Relaxed structures from a DFT study of SiH2OH adsorbed on Ru/Si-terminated CsCl-type RuSi(110)

They can include metastable forms and reference structures, such as a clean host or a free molecule. Learned potentials proposed many of the starting structures, and made any amorphous part.

A slab (H3ORu32Si33), relaxed in rev-vdW-DF2 with the first 32 atoms held:
69
Lattice="10.1525 0 0 -3.3842 9.5719 0 0 0 22.5" pbc="T T F"
Ru 0.846 1.196 6
Si 3.384 1.196 6
Ru 5.922 1.196 6
Si 8.46 1.196 6
Si 0 3.59 6
Ru 2.538 3.59 6
Si 5.076 3.59 6
Ru 7.614 3.59 6
Ru -0.846 5.982 6
Si 1.692 5.982 6
Ru 4.23 5.982 6
Si 6.768 5.982 6
Si -1.692 8.375 6
Ru 0.846 8.375 6
Si 3.384 8.375 6
Ru 5.922 8.375 6
Si 0 0 8.072
Ru 2.538 0 8.072
Si 5.076 0 8.072
Ru 7.614 0 8.072
Ru -0.846 2.393 8.072
Si 1.692 2.393 8.072
Ru 4.23 2.393 8.072
Si 6.768 2.393 8.072
Si -1.692 4.786 8.072
Ru 0.846 4.786 8.072
Si 3.384 4.786 8.072
Ru 5.922 4.786 8.072
Ru -2.538 7.179 8.072
Si 0 7.179 8.072
Ru 2.538 7.179 8.072
Si 5.076 7.179 8.072
Ru 0.852 1.199 10.089
Ru 5.881 1.224 10.129
Ru 2.579 3.561 10.131
Ru 7.606 3.6 10.111
Ru -0.844 5.983 10.084
Ru 4.241 5.979 10.11
Si 6.788 6.012 10.145
Ru 0.844 8.383 10.089
Ru 5.924 8.377 10.083
Si 3.366 1.171 10.181
Si 8.473 1.189 10.181
Si 0.001 3.591 10.184
Si 5.083 3.599 10.211
Si 1.681 5.991 10.182
Si -1.695 8.372 10.179
Si 3.385 8.376 10.183
Ru -0.819 2.386 12.13
Ru 0.825 4.784 12.123
Ru 2.519 7.207 12.128
Ru 7.597 7.152 12.114
Ru 4.239 9.548 12.122
Ru -0.863 9.553 12.127
Si 6.841 2.36 12.182
Si 3.332 4.848 12.196
Ru 5.899 4.76 12.203
Si 5.078 0.01 12.276
Si 1.704 2.401 12.269
Ru 4.238 2.386 12.284
Si 8.438 4.759 12.32
Si 5.056 7.144 12.327
Si -0.01 7.162 12.272
Si 6.753 9.556 12.27
H 4.125 2.366 13.985
Si 5.19 3.765 14.266
H 7.052 2.687 15.03
H 4.206 4.432 15.168
O 6.243 3.111 15.366

A slab (H3ORu32Si33), relaxed in rev-vdW-DF2 with the first 32 atoms held:
69
Lattice="10.1525 0 0 -3.3842 9.5719 0 0 0 22.5" pbc="T T F"
Ru 0.846 1.196 6
Si 3.384 1.196 6
Ru 5.922 1.196 6
Si 8.46 1.196 6
Si 0 3.59 6
Ru 2.538 3.59 6
Si 5.076 3.59 6
Ru 7.614 3.59 6
Ru -0.846 5.982 6
Si 1.692 5.982 6
Ru 4.23 5.982 6
Si 6.768 5.982 6
Si -1.692 8.375 6
Ru 0.846 8.375 6
Si 3.384 8.375 6
Ru 5.922 8.375 6
Si 0 0 8.072
Ru 2.538 0 8.072
Si 5.076 0 8.072
Ru 7.614 0 8.072
Ru -0.846 2.393 8.072
Si 1.692 2.393 8.072
Ru 4.23 2.393 8.072
Si 6.768 2.393 8.072
Si -1.692 4.786 8.072
Ru 0.846 4.786 8.072
Si 3.384 4.786 8.072
Ru 5.922 4.786 8.072
Ru -2.538 7.179 8.072
Si 0 7.179 8.072
Ru 2.538 7.179 8.072
Si 5.076 7.179 8.072
Ru 0.844 1.204 10.088
Ru 5.924 1.198 10.083
Ru 2.498 3.618 10.131
Ru 7.62 3.592 10.087
Ru -0.805 5.955 10.13
Ru 4.221 5.992 10.111
Ru 0.859 8.37 10.111
Si 3.405 8.403 10.147
Ru 5.923 8.377 10.084
Si 3.385 1.199 10.181
Si 8.457 1.193 10.178
Si -0.018 3.563 10.18
Si 5.086 3.583 10.182
Si 1.7 5.989 10.211
Si 6.768 5.984 10.181
Si -1.704 8.385 10.182
Ru 2.521 0.03 12.126
Ru 4.237 2.367 12.123
Ru 9.288 2.373 12.125
Ru 5.954 4.781 12.127
Ru 7.591 7.176 12.122
Ru 4.214 9.548 12.115
Si 3.463 4.754 12.207
Ru 2.515 7.146 12.205
Si -0.057 7.245 12.193
Si 1.693 2.405 12.277
Si 6.753 2.378 12.267
Si -1.68 4.793 12.265
Ru 0.85 4.779 12.285
Si 5.052 7.152 12.322
Si 1.673 9.535 12.321
Si 6.76 9.555 12.271
H 0.726 4.765 13.988
Si 1.785 6.167 14.244
O 2.939 5.464 15.222
H 0.797 6.822 15.166
H 2.708 5.349 16.157
